Relaxed structures from a DFT study of the aqueous cleavage of the B-F bond of [B(OH)F2-F]⁻ by OH⁻; 3 further explicit waters

They can include metastable forms and fragments. Learned potentials proposed many of the starting structures.

The reactants' complex (1 B, 3 F, 8 H and 5 O atoms, charge -2, singlet), relaxed in B3LYP-D4 in a continuum of water:
17
pbc="F F F"
O -1.206 -0.847 0.358
B -1.17 -1.814 -0.68
F -1.969 -1.448 -1.81
F -1.636 -3.068 -0.196
F 0.168 -2.032 -1.194
O 0.796 -0.806 2.28
O 1.083 0.495 -2.189
O -0.391 1.563 -0.296
O 1.191 1.919 1.701
H -0.957 0.085 0.057
H 1.033 0.14 2.15
H 0.511 0.972 -1.506
H 0.896 -0.441 -2.003
H 0.558 1.846 0.895
H 0.076 -0.94 1.618
H -1.042 2.246 -0.512
H 2.059 2.127 1.325

The products' complex (1 B, 3 F, 8 H and 5 O atoms, charge -2, singlet), relaxed in B3LYP-D4 in a continuum of water:
17
pbc="F F F"
O 0.191 2.236 -0.151
B 0.271 1.39 -1.336
F 0.967 2.068 -2.396
F -1.091 1.181 -1.853
F -0.165 -1.417 0.862
O -2.397 -0.888 -0.447
O 1.805 -3.1 1.056
O -0.235 0.854 2.227
O 0.932 0.15 -1.081
H -0.351 3.021 -0.311
H -1.6 -1.155 0.077
H 2.49 -2.755 0.465
H 1.053 -2.451 0.975
H -0.218 -0.046 1.819
H -0.105 1.436 1.444
H -2.061 -0.147 -0.986
H 0.516 -0.379 -0.365

An intermediate (1 B, 3 F, 8 H and 5 O atoms, charge -2, singlet), relaxed in B3LYP-D4 in a continuum of water:
17
pbc="F F F"
O -0.276 0.262 -1.368
B -0.687 0.15 -2.592
F -1.861 0.678 -3.073
F -0.013 -0.514 -3.588
F -0.842 0.196 2.59
O 1.761 -0.012 2.319
O -1.285 -1.492 0.619
O -1.064 1.983 0.649
O 2.115 -0.454 -0.46
H -0.973 -0.945 -0.132
H 1.885 -0.174 1.359
H 0.777 0.067 2.437
H -1.145 -0.899 1.404
H -1 1.359 1.418
H -0.82 1.419 -0.122
H 2.204 -1.407 -0.61
H 1.224 -0.216 -0.85
